Relaxed structures from a DFT study of Si on Ga's site next to interstitial H in GaP (F-43m)

They can include metastable forms and reference structures, such as a clean host or a free molecule. Learned potentials proposed many of the starting structures, and made any amorphous part.

A periodic cell (Ga127HP128Si), relaxed in DD-r2SCAN (10.7% exact exchange):
257
Lattice="-10.888 10.888 10.888 10.888 -10.888 10.888 10.888 10.888 -10.888" pbc="T T T"
Si 10.594 10.595 -10.594
H 9.707 9.707 -9.707
Ga 10.9 8.169 -8.168
Ga 8.168 10.901 -8.169
P 6.807 6.808 -6.808
P 12.25 6.798 -6.798
P 9.534 9.534 -6.808
P 6.797 12.25 -6.798
Ga 5.445 5.445 -5.445
Ga 10.886 5.44 -5.44
Ga 8.17 8.171 -5.448
Ga 13.608 8.163 -5.442
Ga 5.44 10.887 -5.44
Ga 8.162 13.608 -5.442
P 6.798 4.08 -4.08
P 12.249 4.08 -4.08
P 4.08 6.798 -4.08
P 9.524 6.804 -4.083
P 6.803 9.524 -4.083
P 4.08 12.25 -4.08
Ga 5.431 2.719 -2.719
Ga 10.888 2.72 -2.72
Ga 16.331 2.726 -2.725
Ga 2.719 5.431 -2.719
Ga 8.161 5.442 -2.722
Ga 13.61 5.445 -2.722
Ga 5.442 8.161 -2.722
Ga 10.886 8.165 -2.723
Ga 2.72 10.888 -2.72
Ga 8.164 10.886 -2.723
Ga 5.444 13.61 -2.722
Ga 2.725 16.331 -2.725
P 6.805 1.363 -1.362
P 12.249 1.359 -1.359
P 17.693 1.364 -1.364
P 4.053 4.053 -1.351
P 9.526 4.084 -1.362
P 14.971 4.084 -1.361
P 1.362 6.805 -1.362
P 6.793 6.794 -1.359
P 12.249 6.806 -1.362
P 4.083 9.527 -1.362
P 9.522 9.523 -1.361
P 1.358 12.249 -1.359
P 6.805 12.249 -1.362
P 4.083 14.971 -1.361
P 1.364 17.693 -1.364
P 1.218 1.219 -1.218
Ga 5.447 0 0
Ga 10.889 -0.003 0.003
Ga 16.33 0 0
Ga 2.663 2.663 -0.018
Ga 8.166 2.722 -0.002
Ga 13.609 2.722 0
Ga 0 5.448 0
Ga 5.425 5.426 -0.002
Ga 10.887 5.444 -0.001
Ga 2.721 8.167 -0.002
Ga 8.159 8.159 -0.002
Ga -0.004 10.889 0.003
Ga 5.444 10.888 -0.001
Ga 10.884 10.885 -0.001
Ga 2.722 13.61 0
Ga -0.001 16.33 0
P 1.415 -1.365 1.366
P 6.807 -1.361 1.361
P 12.249 -1.365 1.366
P 17.695 -1.354 1.354
P -1.366 1.416 1.366
P 4.093 1.375 1.352
P 9.527 1.362 1.361
P 14.97 1.362 1.361
P 1.375 4.093 1.353
P 6.807 4.086 1.359
P 12.248 4.084 1.36
P -1.361 6.807 1.361
P 4.085 6.808 1.359
P 9.527 6.806 1.36
P 1.361 9.528 1.361
P 6.805 9.528 1.359
P -1.366 12.249 1.366
P 4.084 12.249 1.36
P 1.361 14.971 1.361
P -1.355 17.696 1.354
Ga 5.445 -2.72 2.72
Ga 10.89 -2.729 2.729
Ga 16.335 -2.717 2.718
Ga 2.753 0.031 2.725
Ga 8.167 0.001 2.722
Ga 13.611 -0.002 2.723
Ga 5.449 2.729 2.72
Ga 10.888 2.722 2.722
Ga 16.33 2.72 2.726
Ga 0.031 2.754 2.725
Ga -2.721 5.446 2.721
Ga 2.728 5.449 2.72
Ga 8.167 5.446 2.721
Ga 13.608 5.446 2.722
Ga 0 8.168 2.722
Ga 5.446 8.167 2.721
Ga 10.888 8.167 2.72
Ga -2.729 10.89 2.729
Ga 2.722 10.889 2.722
Ga 8.166 10.889 2.72
Ga -0.002 13.611 2.723
Ga 5.445 13.609 2.722
Ga -2.718 16.336 2.718
Ga 2.72 16.33 2.726
P 6.805 -4.082 4.082
P 12.247 -4.094 4.095
P 4.081 -1.363 4.083
P 9.528 -1.36 4.082
P 14.971 -1.364 4.084
P 1.364 1.364 4.083
P 6.804 1.361 4.081
P 12.249 1.361 4.082
P -1.363 4.081 4.083
P 4.085 4.086 4.083
P 9.526 4.084 4.082
P 14.97 4.085 4.082
P -4.082 6.805 4.082
P 1.36 6.805 4.082
P 6.806 6.806 4.083
P 12.248 6.807 4.084
P -1.361 9.529 4.082
P 4.083 9.527 4.082
P 9.527 9.527 4.081
P -4.095 12.247 4.095
P 1.361 12.25 4.082
P 6.806 12.249 4.084
P -1.364 14.971 4.084
P 4.084 14.97 4.082
Ga 5.443 -5.443 5.443
Ga 8.167 -2.721 5.442
Ga 13.61 -2.727 5.446
Ga -0.001 0 5.446
Ga 5.444 0 5.444
Ga 10.889 0 5.444
Ga 2.725 2.725 5.445
Ga 8.166 2.721 5.443
Ga 13.61 2.722 5.444
Ga -5.443 5.444 5.443
Ga 0 5.445 5.444
Ga 5.445 5.445 5.445
Ga 10.888 5.444 5.443
Ga -2.721 8.168 5.442
Ga 2.72 8.166 5.443
Ga 8.167 8.168 5.442
Ga -0.001 10.89 5.444
Ga 5.443 10.888 5.443
Ga -2.727 13.611 5.446
Ga 2.722 13.611 5.444
Ga 10.89 -5.462 5.463
Ga -5.463 10.89 5.463
P 6.805 -6.802 6.803
P 12.239 -6.835 6.835
P 4.084 -4.082 6.806
P 9.528 -4.08 6.803
P 1.361 -1.361 6.806
P 6.805 -1.361 6.805
P 12.25 -1.361 6.805
P -1.361 1.362 6.806
P 4.083 1.361 6.805
P 9.527 1.361 6.804
P -4.082 4.085 6.806
P 1.36 4.084 6.805
P 6.805 4.082 6.803
P 12.248 4.083 6.805
P -6.803 6.805 6.803
P -1.362 6.806 6.805
P 4.082 6.806 6.803
P 9.525 6.805 6.807
P -4.081 9.529 6.803
P 1.36 9.528 6.804
P 6.805 9.525 6.807
P -6.835 12.24 6.835
P 4.083 12.249 6.805
P -1.362 12.25 6.805
Ga 10.919 8.163 8.134
Ga 8.162 10.919 8.134
Ga 10.906 -8.225 8.225
Ga 8.168 -5.439 8.159
Ga 5.445 -2.722 8.167
Ga 10.889 -2.721 8.166
Ga 2.722 0 8.167
Ga 8.166 0.001 8.166
Ga -0.001 2.722 8.167
Ga 5.444 2.723 8.166
Ga 10.887 2.722 8.166
Ga -2.722 5.446 8.167
Ga 2.722 5.445 8.166
Ga 8.162 5.442 8.168
Ga -5.439 8.168 8.159
Ga 0 8.167 8.166
Ga 5.441 8.163 8.168
Ga -8.225 10.907 8.225
Ga -2.722 10.89 8.166
Ga 2.721 10.888 8.166
P 9.535 -6.795 9.513
P 6.806 -4.083 9.528
P 4.084 -1.36 9.527
P 9.527 -1.36 9.527
P 1.358 1.359 9.527
P 6.805 1.362 9.527
P -1.361 4.084 9.527
P 4.08 4.08 9.527
P 9.527 4.083 9.526
P -4.084 6.807 9.528
P 1.361 6.806 9.527
P 6.797 6.798 9.526
P -6.796 9.536 9.513
P -1.361 9.528 9.527
P 4.082 9.527 9.526
P 9.522 9.523 9.473
Ga 8.162 -8.134 10.857
Ga 5.443 -5.443 10.888
Ga 2.722 -2.721 10.888
Ga 8.166 -2.72 10.888
Ga 5.444 0.002 10.888
Ga -2.722 2.723 10.887
Ga 2.72 2.72 10.888
Ga 8.164 2.723 10.89
Ga -5.444 5.444 10.888
Ga 0.001 5.444 10.888
Ga 5.439 5.44 10.889
Ga -8.135 8.163 10.857
Ga -2.721 8.167 10.888
Ga 2.723 8.165 10.89
Ga 8.168 8.169 10.876
P 4.083 -4.082 12.25
P 1.361 -1.36 12.248
P 6.805 -1.359 12.249
P -1.361 1.362 12.248
P 4.083 1.362 12.249
P -4.083 4.084 12.25
P 1.362 4.084 12.249
P -1.36 6.806 12.249
P 6.805 -6.806 12.251
P 6.804 4.083 12.252
P -6.807 6.805 12.251
P 4.083 6.804 12.252
Ga 5.446 -2.72 13.609
Ga 2.722 0.002 13.61
Ga 0.001 2.722 13.61
Ga 5.442 2.723 13.615
Ga -2.721 5.446 13.609
Ga 2.722 5.442 13.615
P 4.085 -1.359 14.969
P 1.362 1.363 14.971
P -1.36 4.086 14.968
P 4.08 4.08 14.978
Ga 2.728 -2.72 16.327
Ga 0 0 16.328
Ga -2.721 2.729 16.327
Ga 2.719 2.719 16.345
P 1.375 -1.352 17.683
P -1.353 1.375 17.683

A periodic cell (Ga127HP128Si, charge +2), relaxed in r2SCAN:
257
Lattice="-10.9039 10.9039 10.9039 10.9039 -10.9039 10.9039 10.9039 10.9039 -10.9039" pbc="T T T"
P 6.817 6.817 -6.816
P 12.265 6.811 -6.813
P 9.547 9.539 -6.822
P 6.815 12.262 -6.817
Ga 5.453 5.463 -5.451
Ga 8.182 8.176 -5.455
Ga 5.454 10.898 -5.452
Ga 8.19 13.613 -5.464
Ga 10.899 5.447 -5.448
Ga 16.35 5.451 -5.447
Ga 13.627 8.173 -5.447
P 6.816 4.093 -4.089
P 17.713 4.092 -4.087
P 9.542 6.815 -4.089
P 14.989 6.813 -4.087
P 6.818 9.538 -4.092
P 4.089 12.26 -4.089
P 6.822 14.973 -4.093
Ga 10.901 2.719 -2.72
Ga 16.351 2.728 -2.726
Ga 5.453 2.764 -2.708
Ga 13.625 5.448 -2.725
Ga 8.182 5.458 -2.722
Ga 5.454 8.181 -2.725
Ga 10.905 8.176 -2.726
Ga 2.725 10.899 -2.723
Ga 8.181 10.897 -2.729
Ga 5.456 13.61 -2.729
Ga 2.731 16.34 -2.697
P 6.826 1.379 -1.372
P 12.272 1.366 -1.361
P 17.713 1.365 -1.362
P 4.089 4.113 -1.363
P 9.546 4.093 -1.363
P 14.991 4.09 -1.363
P 1.361 6.821 -1.362
P 6.821 6.82 -1.361
P 12.267 6.815 -1.364
P 4.087 9.539 -1.362
P 9.543 9.539 -1.364
P 1.36 12.262 -1.361
P 6.816 12.259 -1.365
P 4.09 14.972 -1.36
Ga 10.92 0.01 0.01
Ga 16.353 0.002 0.004
Ga 8.195 2.744 0.01
Ga 13.633 2.731 0.005
Ga 19.075 2.722 0
Ga 2.748 2.756 0.003
Ga 0.004 5.458 0
Ga 5.462 5.468 0.008
Ga 10.911 5.456 0.004
Ga 2.723 8.18 0.004
Ga 8.186 8.18 0.004
Ga -0.005 10.9 0.005
Ga 5.448 10.899 -0.003
Ga 10.902 10.903 -0.006
Ga 2.715 13.614 0.01
Ga 8.177 13.622 -0.008
Ga 5.429 16.328 0.007
Ga 5.556 0.04 0.061
Ga 2.685 18.977 0.061
P 4.087 1.349 1.348
P 6.847 -1.375 1.399
P 12.272 -1.361 1.364
P 17.715 -1.363 1.365
P -1.363 1.361 1.363
P 9.547 1.367 1.367
P 14.993 1.369 1.369
P 1.364 4.089 1.363
P 6.818 4.093 1.364
P 12.272 4.094 1.37
P 17.717 4.088 1.363
P -1.362 6.816 1.363
P 4.089 6.818 1.365
P 9.55 6.815 1.37
P 14.992 6.813 1.359
P 1.356 9.54 1.369
P 6.81 9.538 1.357
P 12.266 9.539 1.359
P -1.369 12.262 1.37
P 4.087 12.261 1.364
P 9.538 12.266 1.357
P 1.358 14.986 1.367
P 4.1 17.686 1.399
Ga 10.904 -2.719 2.721
Ga 16.354 -2.726 2.728
Ga 2.732 -0.007 2.733
Ga 13.634 0.003 2.729
Ga 19.08 -0.006 2.725
Ga 0.006 2.719 2.724
Ga 5.461 2.725 2.724
Ga 10.912 2.732 2.732
Ga 16.36 2.729 2.732
Ga -2.715 5.44 2.714
Ga 2.732 5.453 2.725
Ga 8.184 5.455 2.732
Ga 13.637 5.456 2.729
Ga -0.004 8.173 2.732
Ga 5.451 8.18 2.728
Ga 10.915 8.179 2.731
Ga -2.731 10.896 2.729
Ga 2.722 10.9 2.729
Ga 8.162 10.909 2.71
Ga -0.007 13.622 2.732
Ga 5.444 13.63 2.721
Ga -2.73 16.349 2.732
Ga 0 19.072 2.724
Ga 5.456 -2.73 2.753
Ga 8.207 0.012 2.753
Ga 2.714 16.326 2.753
P 6.819 -4.093 4.098
P 4.09 -1.365 4.095
P 9.553 -1.364 4.1
P 14.993 -1.363 4.089
P 1.368 1.358 4.085
P 6.818 1.364 4.091
P 12.271 1.366 4.092
P -1.357 4.083 4.085
P 4.09 4.082 4.082
P 9.547 4.093 4.094
P 14.994 4.1 4.104
P 1.367 6.814 4.087
P 6.813 6.812 4.088
P 12.286 6.819 4.114
P -1.374 9.539 4.104
P 4.088 9.54 4.089
P 9.517 9.532 4.067
P -4.093 12.247 4.114
P 1.359 12.262 4.092
P 6.81 12.27 4.082
P -1.368 14.986 4.094
P 4.089 14.98 4.1
Ga 10.892 -5.436 5.441
Ga 13.627 -2.721 5.448
Ga 0.005 -0.007 5.449
Ga 2.732 2.72 5.449
Ga -5.414 5.439 5.444
Ga 0.017 5.439 5.44
Ga 5.453 5.447 5.449
Ga -2.714 8.139 5.444
Ga 5.447 10.906 5.448
Ga 10.844 10.928 5.396
Ga 8.161 13.641 5.441
Ga 8.178 -2.72 5.457
Ga 5.456 0.002 5.457
Ga 10.913 0.004 5.46
Ga 8.183 2.73 5.456
Ga 13.636 2.722 5.456
Ga 10.907 5.453 5.46
Ga 2.731 8.175 5.452
Ga 8.166 8.176 5.453
Ga 0.004 10.898 5.456
Ga -2.728 13.626 5.46
Ga 2.721 13.62 5.46
P 12.258 -6.798 6.809
P 9.538 -4.084 6.817
P 14.993 -4.083 6.812
P 1.364 -1.365 6.815
P 6.816 -1.36 6.817
P 12.269 -1.364 6.818
P -1.358 1.356 6.812
P 4.09 1.362 6.815
P 9.548 1.369 6.816
P 1.369 4.083 6.812
P 6.815 4.088 6.814
P 12.283 4.099 6.817
P -1.344 6.807 6.811
P 4.091 6.811 6.812
P 9.536 6.813 6.815
P 1.369 9.54 6.815
P 6.808 9.54 6.812
P 12.206 9.531 6.772
P -1.374 12.251 6.817
P 4.089 12.264 6.818
P 9.523 12.276 6.809
P 1.357 14.986 6.816
P -6.762 6.847 6.863
P -4.121 9.487 6.863
Ga -2.687 5.412 8.139
Ga 10.848 -8.122 8.16
Ga 8.162 -5.437 8.173
Ga 13.624 -5.433 8.172
Ga 5.447 -2.722 8.176
Ga 10.902 -2.721 8.178
Ga 2.726 0 8.176
Ga 8.181 0.004 8.178
Ga 0.007 2.718 8.171
Ga 5.453 2.724 8.178
Ga 10.91 2.728 8.184
Ga 2.732 5.448 8.175
Ga 8.171 5.448 8.182
Si -5.349 8.075 8.165
Ga 0.019 8.174 8.175
Ga 5.449 8.175 8.179
Ga 10.866 8.176 8.196
Ga -2.711 10.898 8.207
Ga 2.73 10.904 8.181
Ga 8.158 10.909 8.172
H -7.29 10.016 8.696
P 6.807 -4.082 9.542
P 4.087 -1.361 9.539
P 9.54 -1.362 9.541
P 1.364 1.361 9.541
P 6.815 1.362 9.54
P -1.356 4.082 9.542
P 4.091 4.086 9.54
P 9.536 4.083 9.541
P -4.07 6.795 9.515
P 1.371 6.813 9.539
P 6.81 6.809 9.543
P 12.251 6.803 9.532
P -1.343 9.54 9.544
P 4.091 9.543 9.542
P 9.516 9.541 9.541
P 12.209 -9.484 9.573
P 9.517 -6.791 9.551
P -6.563 9.288 9.679
Ga 5.452 -5.454 10.899
Ga 2.727 -2.726 10.898
Ga 8.179 -2.726 10.899
Ga 5.451 -0.001 10.898
Ga 2.726 2.727 10.898
Ga 8.174 2.719 10.908
Ga 5.449 5.444 10.908
Ga 10.886 5.434 10.914
Ga 0.007 5.452 10.896
Ga -2.699 8.2 10.911
Ga 2.73 8.182 10.901
Ga 8.161 8.167 10.912
Ga 10.873 10.881 10.907
P 6.816 -1.362 12.263
P 4.09 1.364 12.263
P -4.083 4.091 12.259
P 1.363 4.091 12.261
P 6.815 4.079 12.274
P -1.365 6.809 12.259
P 4.092 6.82 12.261
P 9.537 6.811 12.268
P -9.528 9.542 12.252
Ga 5.46 -2.734 13.609
Ga 2.715 0.011 13.61
Ga -0.012 2.737 13.613
Ga 5.45 2.714 13.635
Ga -2.73 5.455 13.63
Ga 2.72 5.467 13.614
P 6.819 -4.094 14.981
P 4.088 -1.363 14.969
P 1.354 1.372 14.978
P -1.367 4.093 14.988
P 4.097 4.113 14.971
P 1.36 6.82 14.986
Ga 2.751 -2.696 16.347
Ga 5.421 -0.026 16.347
Ga 2.702 2.786 16.3
P 4.099 1.423 17.676
Ga 2.369 0.356 18.754

A periodic cell (Ga127HP128Si), relaxed in r2SCAN:
257
Lattice="-10.9039 10.9039 10.9039 10.9039 -10.9039 10.9039 10.9039 10.9039 -10.9039" pbc="T T T"
Si 10.612 10.612 -10.612
H 9.722 9.723 -9.723
Ga 10.916 8.181 -8.18
Ga 8.18 10.917 -8.18
P 6.817 6.818 -6.818
P 12.268 6.808 -6.807
P 9.547 9.548 -6.818
P 6.807 12.268 -6.807
Ga 5.453 5.453 -5.453
Ga 8.182 8.183 -5.456
Ga 10.902 5.448 -5.448
Ga 13.627 8.175 -5.45
Ga 5.447 10.903 -5.448
Ga 8.174 13.628 -5.45
P 6.807 4.086 -4.086
P 12.267 4.086 -4.086
P 4.086 6.808 -4.086
P 9.538 6.814 -4.089
P 6.813 9.538 -4.089
P 4.086 12.267 -4.086
Ga 5.439 2.723 -2.723
Ga 10.904 2.724 -2.724
Ga 16.355 2.729 -2.729
Ga 2.723 5.439 -2.723
Ga 8.173 5.45 -2.726
Ga 13.629 5.453 -2.726
Ga 5.45 8.173 -2.726
Ga 10.902 8.177 -2.727
Ga 2.723 10.904 -2.724
Ga 8.176 10.902 -2.727
Ga 5.452 13.63 -2.726
Ga 2.729 16.355 -2.729
P 6.815 1.365 -1.364
P 12.267 1.361 -1.361
P 17.719 1.366 -1.366
P 4.059 4.059 -1.353
P 9.54 4.09 -1.364
P 14.992 4.089 -1.363
P 1.364 6.815 -1.364
P 6.803 6.804 -1.361
P 12.267 6.816 -1.364
P 4.089 9.541 -1.364
P 9.536 9.537 -1.363
P 1.36 12.267 -1.361
P 6.815 12.267 -1.364
P 4.089 14.993 -1.363
P 1.366 17.719 -1.366
P 1.22 1.221 -1.22
Ga 5.456 0 0
Ga 10.905 -0.003 0.003
Ga 16.354 0 0
Ga 2.667 2.668 -0.018
Ga 8.178 2.726 -0.001
Ga 13.629 2.726 0
Ga 5.433 5.434 -0.002
Ga 0 5.456 0
Ga 10.903 5.452 -0.001
Ga 2.725 8.179 -0.001
Ga 8.171 8.171 -0.002
Ga -0.004 10.905 0.003
Ga 5.452 10.904 -0.001
Ga 10.9 10.901 -0.001
Ga 2.726 13.63 0
Ga -0.001 16.354 0
P 1.418 -1.368 1.368
P 6.817 -1.363 1.363
P 12.267 -1.367 1.368
P 17.721 -1.356 1.356
P -1.368 1.419 1.368
P 4.099 1.377 1.355
P 9.541 1.364 1.363
P 14.992 1.364 1.363
P 1.377 4.099 1.355
P 6.817 4.092 1.361
P 12.266 4.09 1.362
P -1.363 6.817 1.363
P 4.091 6.818 1.361
P 9.541 6.816 1.362
P 1.363 9.542 1.363
P 6.815 9.542 1.362
P -1.368 12.267 1.368
P 4.09 12.267 1.362
P 1.363 14.993 1.363
P -1.357 17.722 1.356
Ga 5.453 -2.724 2.725
Ga 10.906 -2.733 2.733
Ga 16.359 -2.721 2.722
Ga 2.758 0.031 2.73
Ga 8.179 0.001 2.726
Ga 13.631 -0.002 2.727
Ga 5.457 2.733 2.724
Ga 10.904 2.726 2.726
Ga 16.353 2.724 2.73
Ga 0.03 2.759 2.73
Ga -2.725 5.454 2.725
Ga 2.733 5.457 2.724
Ga 8.179 5.454 2.725
Ga 13.628 5.453 2.726
Ga 0 8.18 2.726
Ga 5.454 8.179 2.725
Ga 10.904 8.178 2.724
Ga -2.733 10.906 2.733
Ga 2.726 10.905 2.726
Ga 8.178 10.905 2.724
Ga -0.002 13.631 2.727
Ga 5.453 13.629 2.726
Ga -2.722 16.36 2.722
Ga 2.724 16.354 2.73
P 6.814 -4.088 4.088
P 12.265 -4.1 4.101
P 4.087 -1.365 4.089
P 9.542 -1.362 4.088
P 14.993 -1.366 4.09
P 1.366 1.366 4.089
P 6.814 1.363 4.088
P 12.267 1.363 4.088
P -1.365 4.088 4.089
P 4.091 4.092 4.089
P 9.54 4.089 4.088
P 14.991 4.091 4.088
P -4.088 6.815 4.088
P 1.362 6.815 4.088
P 6.816 6.816 4.089
P 12.266 6.817 4.09
P -1.363 9.543 4.088
P 4.089 9.541 4.088
P 9.541 9.541 4.087
P -4.101 12.265 4.101
P 1.363 12.268 4.088
P 6.816 12.267 4.09
P -1.366 14.993 4.09
P 4.09 14.992 4.088
Ga 8.179 -2.725 5.45
Ga -2.725 8.18 5.45
Ga 5.451 -5.451 5.451
Ga 10.905 -5.47 5.47
Ga 13.63 -2.731 5.454
Ga -0.001 0 5.454
Ga 5.452 0 5.453
Ga 10.905 0 5.452
Ga 2.729 2.729 5.453
Ga 8.178 2.725 5.451
Ga 13.63 2.726 5.452
Ga -5.451 5.452 5.451
Ga 0 5.453 5.453
Ga 5.453 5.453 5.453
Ga 10.903 5.452 5.451
Ga 2.724 8.178 5.451
Ga 8.179 8.18 5.45
Ga -5.471 10.906 5.47
Ga -0.001 10.906 5.452
Ga 5.451 10.904 5.451
Ga -2.731 13.631 5.454
Ga 2.726 13.63 5.452
P 6.815 -6.812 6.813
P 12.257 -6.845 6.845
P 4.09 -4.088 6.816
P 9.542 -4.086 6.813
P 1.363 -1.363 6.816
P 6.815 -1.363 6.815
P 12.268 -1.363 6.815
P -1.363 1.364 6.816
P 4.089 1.363 6.815
P 9.541 1.363 6.814
P -4.089 4.091 6.816
P 1.363 4.089 6.815
P 6.815 4.088 6.813
P 12.266 4.089 6.815
P -6.813 6.815 6.813
P -1.364 6.816 6.815
P 4.088 6.816 6.813
P 9.539 6.815 6.817
P -4.087 9.543 6.813
P 1.362 9.542 6.814
P 6.814 9.539 6.816
P -6.845 12.257 6.845
P -1.364 12.268 6.815
P 4.089 12.267 6.815
Ga 10.934 8.175 8.146
Ga 8.174 10.935 8.146
Ga 10.922 -8.236 8.237
Ga 8.179 -5.446 8.171
Ga 5.453 -2.726 8.179
Ga 10.905 -2.725 8.178
Ga 2.726 0 8.179
Ga 8.178 0.001 8.178
Ga -0.001 2.726 8.179
Ga 5.452 2.726 8.178
Ga 10.903 2.726 8.178
Ga 8.174 5.45 8.18
Ga -2.726 5.453 8.179
Ga 2.726 5.452 8.178
Ga -5.447 8.18 8.171
Ga 0 8.179 8.178
Ga 5.449 8.175 8.18
Ga -8.237 10.922 8.237
Ga -2.726 10.906 8.178
Ga 2.725 10.904 8.178
P 9.549 -6.805 9.527
P 6.816 -4.089 9.542
P 4.09 -1.362 9.541
P 9.541 -1.362 9.541
P 1.36 1.361 9.541
P 6.815 1.364 9.541
P -1.363 4.09 9.541
P 4.086 4.086 9.541
P 9.541 4.089 9.54
P -4.09 6.817 9.542
P 1.363 6.816 9.541
P 6.807 6.808 9.54
P -6.805 9.55 9.527
P -1.363 9.542 9.541
P 4.088 9.541 9.54
P 9.536 9.536 9.485
Ga 8.174 -8.145 10.873
Ga 5.451 -5.451 10.904
Ga 2.726 -2.725 10.903
Ga 8.178 -2.724 10.904
Ga 5.452 0.002 10.904
Ga -2.726 2.726 10.903
Ga 2.723 2.724 10.904
Ga 8.176 2.727 10.906
Ga 5.447 5.448 10.905
Ga -5.452 5.452 10.904
Ga 0.001 5.452 10.904
Ga -8.146 8.175 10.873
Ga -2.725 8.178 10.904
Ga 2.727 8.177 10.906
Ga 8.18 8.181 10.891
P 6.814 -6.816 12.269
P 4.089 -4.088 12.268
P 1.363 -1.362 12.266
P 6.815 -1.361 12.267
P -1.363 1.364 12.266
P 4.089 1.364 12.267
P -4.089 4.089 12.268
P 1.364 4.09 12.267
P 6.813 4.089 12.27
P -6.817 6.815 12.269
P -1.362 6.816 12.267
P 4.089 6.814 12.27
Ga 5.454 -2.724 13.629
Ga 2.725 0.002 13.629
Ga 0.001 2.726 13.629
Ga 5.45 2.727 13.635
Ga -2.725 5.454 13.629
Ga 2.726 5.45 13.635
P 4.091 -1.361 14.99
P 1.364 1.365 14.993
P -1.362 4.092 14.99
P 4.086 4.086 15
Ga 2.733 -2.724 16.351
Ga 0 0 16.352
Ga -2.725 2.733 16.351
Ga 2.723 2.723 16.369
P 1.377 -1.354 17.709
P -1.355 1.377 17.709
